Hexagonal Ti2CuAl3 from first principles

This crystal was built from Sc2CuGa3 (P3m1; itself a constructed crystal) by replacing Ga by Al, then replacing Sc by Ti.

How was it computed?
We optimised the atoms and lattice with plane-wave r2SCAN in our DFT code, keeping the symmetry. We then ran the hybrid HSE06 (our DFT code) and RPA@r2SCAN (VASP) on the result. For comparison we relaxed it with PBEsol (GPAW).

Computing times, on virtual CPUs of a shared AMD EPYC server
Method | k-points | One run
r2SCAN (our DFT code) | 10×10×6 | 38 s on 1 CPU
r2SCAN (GPAW) | 10×10×6 | not given
PBEsol (GPAW) | 10×10×6 | not given
revTPSS (VASP) | 10×10×6 | not given
OFR2 (VASP) | 10×10×6 | not given
HSE06 (our DFT code) | 10×10×6 | 34 s on 6 CPUs
RPA@r2SCAN (VASP) | n/a | not given
One run is the wall time to compute the 6-atom cell from scratch, at fixed geometry with those k-points, plus any analysis of its bands, orbitals and charges, which differs between methods. The RPA's time for a cell covers about twenty starts of its program, on the primitive cell and several k-meshes, which count as one run.

The RPA's numerical error is about 5 meV per atom in a crystal with a clear gap and 15 in one without, or at times three times that, so it doesn't resolve smaller differences. HSE06 tends to make a metal's bands too wide and its moments too large, so a GGA is often nearer to measurement. The density of states is a broadened average over interpolated bands, and can be 20% or more from the value at the Fermi level itself.

Where are the atoms?
Hexagonal, P-6m2 (No. 187), with a = 4.276 Å, c = 5.757 Å
Ti 2g (0, 0, 0.254)
Cu 1c (1/3, 2/3, 0)
Al 1d (1/3, 2/3, 1/2), 1e (2/3, 1/3, 0), 1f (2/3, 1/3, 1/2)

What is known of its stability?
At 0 K, the machine-learned potential MACE-MPA-0 finds no imaginary vibration in a supercell of 48 atoms.

What does the calculation predict?
Method | Formation energy (eV/atom) | Volume per atom (Å³) | Density of states within 0.4 eV of E_F (states/eV per atom)
r2SCAN | −0.388 | 15.19 | 0.42
HSE06 | n/a | n/a | 0.27
PBEsol | −0.350 | 15.07 | 0.50
RPA@r2SCAN | −0.349 | n/a | n/a

It has no band gap in r2SCAN, and the states at the Fermi level are mainly Ti d. It has none in HSE06 either.